Relaxed structures: F-43m InSb(110) on P42/mnm MnF2(100)

1 cell of InSb(110) on 2 of MnF2(100), with [1-10] along [010]; the film is strained by +4.8% and +0.8% in the plane and −1.5% along its normal. The learned potential PET-MAD placed the film on the substrate, for up to three pairs of terminations. DFT then relaxed up to 6 Å on each side of the interface, with the rest of the substrate held and the rest of the film rigid, and the same atoms of each slab alone.

The interface (32 F, 10 In, 16 Mn and 10 Sb atoms), relaxed in r2SCAN+rVV10:
68
Lattice="0 4.8354 0 -6.5793 0 0 0 0 56" pbc="T T F"
F -3.29 1.47 7.457
F 0 1.47 7.457
Mn -4.934 2.418 8.405
Mn -1.645 2.418 8.405
F -3.29 3.366 9.353
F 0 3.366 9.353
F -4.934 0.948 9.875
F -1.645 0.948 9.875
Mn -3.29 0 10.823
Mn 0 0 10.823
F -4.934 3.887 11.771
F -1.645 3.887 11.771
F -3.29 1.47 12.293
F 0 1.47 12.293
Mn -4.934 2.418 13.241
Mn -1.645 2.418 13.241
F -3.29 3.366 14.189
F 0 3.366 14.189
F -4.934 0.948 14.71
F -1.645 0.948 14.71
Mn -3.29 0 15.659
Mn 0 0 15.659
F -4.934 3.887 16.607
F -1.645 3.887 16.607
F -3.29 1.47 17.128
F 0 1.47 17.128
Mn -4.934 2.418 18.076
Mn -1.645 2.418 18.076
F -3.29 3.366 19.024
F 0 3.366 19.024
F -4.934 0.948 19.546
F -1.645 0.948 19.546
Mn -3.29 0 20.494
Mn 0 0 20.494
F -4.929 3.865 21.428
F -1.648 3.874 21.429
F 0 1.446 21.983
F -3.283 1.452 21.984
Mn -4.923 2.388 22.907
Mn -1.652 2.441 22.914
F -6.548 3.399 23.767
F -3.318 3.412 23.841
F -1.625 0.983 24.376
F -4.935 0.976 24.486
Mn -0.023 4.79 25.267
Mn -3.242 4.81 25.383
F -1.577 3.835 26.084
F -5.031 3.906 26.281
Sb -2.989 1.386 27.902
In -4.376 3.793 28.469
In -1.444 1.269 30.248
Sb -6.487 3.695 30.301
Sb -3.144 1.294 32.538
In -4.728 3.712 32.538
In -1.438 1.294 34.811
Sb -6.434 3.712 34.811
Sb -3.144 1.294 37.084
In -4.728 3.712 37.084
In -1.438 1.294 39.357
Sb -6.434 3.712 39.357
Sb -3.144 1.294 41.63
In -4.728 3.712 41.63
In -1.438 1.294 43.903
Sb -6.434 3.712 43.903
Sb -3.192 1.299 46.155
In -4.766 3.717 46.223
In -0.968 1.301 47.874
Sb -6.246 3.72 48.664

The strained slab of F-43m InSb(110) alone (10 In and 10 Sb atoms), relaxed in r2SCAN+rVV10:
20
Lattice="0 4.8354 0 -6.5793 0 0 0 0 34.56" pbc="T T F"
Sb -2.92 1.262 6.839
In -4.224 3.679 7.625
In -1.444 1.262 9.277
Sb -6.45 3.679 9.345
Sb -3.114 1.257 11.596
In -4.698 3.674 11.595
In -1.409 1.256 13.868
Sb -6.404 3.674 13.869
Sb -3.114 1.257 16.142
In -4.698 3.674 16.142
In -1.409 1.256 18.415
Sb -6.404 3.674 18.415
Sb -3.114 1.257 20.688
In -4.698 3.674 20.688
In -1.409 1.256 22.961
Sb -6.404 3.674 22.961
Sb -3.163 1.262 25.213
In -4.737 3.68 25.28
In -0.938 1.264 26.932
Sb -6.217 3.682 27.721
